Relaxed structures: Ru2Si on InAlP2(110)

The contact is strained to fit the semiconductor's face, in one or more orientations, and the learned potential PET-MAD chose the terminations. DFT then relaxed each cell, with the semiconductor's middle held.

A periodic cell with two interfaces (Al18In21P39Ru61Si32), relaxed in r2SCAN:
171
Lattice="4.0118 5.692 0 -8.0236 5.692 0 2.1346 -2.7072 44.1124" pbc="T T T"
In -2.006 2.846 0
In 2.006 2.846 0
P -4.012 4.398 0
P 0 4.398 0
In -2.006 8.538 0
P -4.012 10.09 0
Al 0 0 2.006
Al -4.012 5.692 2.006
Al 0 5.692 2.006
P -6.018 6.986 2.006
P -2.006 6.986 2.006
P 2.006 6.986 2.006
In -2.006 2.846 4.012
In 2.006 2.846 4.012
P -4.012 4.398 4.012
P 0 4.398 4.012
In -2.006 8.538 4.012
P -4.012 10.09 4.012
Al 0 0 6.018
P -2.006 1.294 6.018
Al -4.012 5.692 6.018
Al 0 5.692 6.018
P -6.018 6.986 6.018
P -2.006 6.986 6.018
In -1.968 2.854 7.987
In 2.022 2.899 7.973
P -3.98 4.369 7.991
P 0.006 4.411 8.03
P -3.95 10.049 7.992
In -1.96 8.486 8.085
P -1.938 1.161 9.874
Al -3.933 5.753 9.905
P -5.978 6.98 9.902
Al 0.099 -0.101 10.015
Al -0.034 5.73 10.018
P -1.972 7.068 10.196
In -1.871 2.463 11.943
P -4.056 4.851 12.105
In 2.217 2.192 12.202
P 3.998 4.699 12.266
P 0.199 4.96 12.294
In -1.886 7.6 12.847
Ru 2.082 4.703 13.537
Ru -3.522 3.438 13.76
Ru 0.466 0.547 13.892
Ru -0.381 3.407 13.898
Ru -4.368 6.197 13.856
Ru -3.767 9.041 14.211
Ru -0.012 6.156 14.281
Si -1.745 1.467 14.539
Si -5.697 4.397 14.589
Si 1.787 2.475 14.728
Si -2.171 5.207 14.663
Si -0.243 8.009 15.832
Si 3.873 5.1 15.867
Si -3.62 7.276 16.11
Ru -2.079 3.279 16.214
Si 0.25 4.416 16.161
Ru -6.016 6.204 16.24
Ru 0.091 2.133 16.479
Ru -3.895 5.013 16.48
Ru 1.758 6.11 16.613
Ru -2.265 9.05 16.687
Ru 2.734 3.175 16.772
Ru -1.32 6.083 16.831
Ru 0.292 0.112 18.196
Ru -3.754 3.001 18.218
Si -1.619 1.558 18.57
Si 1.256 2.303 18.658
Ru -0.848 3.792 18.663
Si -5.647 4.37 18.68
Si -2.778 5.16 18.676
Ru -4.836 6.604 18.666
Ru 1.908 4.528 18.982
Ru 0.248 6.336 19.124
Ru -2.102 7.365 19.075
Ru -3.798 9.112 19.132
Ru -0.224 1.668 20.523
Ru 1.483 -0.108 20.586
Ru -2.557 2.752 20.636
Ru -4.25 4.514 20.624
Si 0.426 3.907 20.831
Ru 2.476 2.475 20.921
Ru -1.536 5.3 20.947
Si -3.639 6.738 20.9
Si 3.361 4.655 20.981
Si -0.686 7.524 21.108
Ru 1.492 6.001 21.315
Ru -2.671 8.791 21.46
Ru -0.788 3.135 22.765
Ru -5.072 6.147 22.798
Ru -0.036 0.233 22.89
Si -2.641 4.576 23.024
Ru -4.385 3.048 23.148
Ru 1.684 4.309 23.203
Ru -0.282 5.944 23.301
Ru -2.575 6.847 23.398
Si -2.187 1.332 23.504
Si 1.379 2.042 23.544
Si -6.312 4.312 23.465
Ru 3.727 3.063 23.61
Si -0.062 4.042 24.93
Ru -2.365 3.138 25.127
Ru -4.047 5.051 25.055
Ru -0.396 1.656 25.227
Ru 1.612 0.176 25.302
Si -0.253 7.548 25.342
Si 3.537 4.716 25.456
Si -3.979 7.348 25.506
Ru -2.138 8.784 25.473
Ru 1.358 5.841 25.59
Ru -1.643 5.724 25.778
Ru 1.907 2.926 25.913
Ru -0.568 3.546 27.339
Ru -3.852 3.464 27.363
Si -5.969 4.504 27.442
Ru -4.727 6.428 27.488
Ru 0.356 0.717 27.589
Ru 4.011 3.522 27.614
Ru -0.047 6.334 27.807
Si -1.94 1.702 27.87
Ru -2.205 7.528 27.855
Ru 1.955 4.844 27.951
Si -2.445 5.203 28.121
Si 1.676 2.451 28.339
Si -4.29 2.397 29.494
Si -0.259 -0.393 29.583
Si 0.144 4.39 29.561
Si -3.9 7.293 29.567
Ru -2.106 3.393 29.757
Ru 2.611 3.298 30.249
Ru 1.48 6.37 30.167
Ru -2.38 9.053 30.218
Ru -1.709 6.295 30.307
Ru 0.11 1.861 30.425
In -3.939 4.801 31.265
P -1.724 2.2 31.75
In 1.092 -0.358 31.943
P 1.837 2.067 31.986
P -2.178 7.726 31.994
In 0.057 5.591 32.193
P -3.922 4.259 33.925
Al -1.941 2.975 34.057
Al 2.124 3.038 34.119
P 4.149 4.331 34.084
P 0.077 4.247 34.245
Al -1.904 8.681 34.206
In -3.903 5.759 35.997
In 0.144 0.162 36.093
P -1.873 1.694 36.079
P 2.164 1.691 36.09
P -1.916 7.34 36.135
In 0.125 5.884 36.159
Al -1.877 2.985 38.095
Al 2.135 2.985 38.095
P -3.883 4.279 38.095
P 0.129 4.279 38.095
P 4.141 4.279 38.095
Al -1.877 8.677 38.095
In 0.129 0.139 40.101
P -1.877 1.691 40.101
P 2.135 1.691 40.101
In -3.883 5.831 40.101
In 0.129 5.831 40.101
P -1.877 7.383 40.101
Al -1.877 2.985 42.107
Al 2.135 2.985 42.107
P -3.883 4.279 42.107
P 0.129 4.279 42.107
P 4.141 4.279 42.107
Al -1.877 8.677 42.107
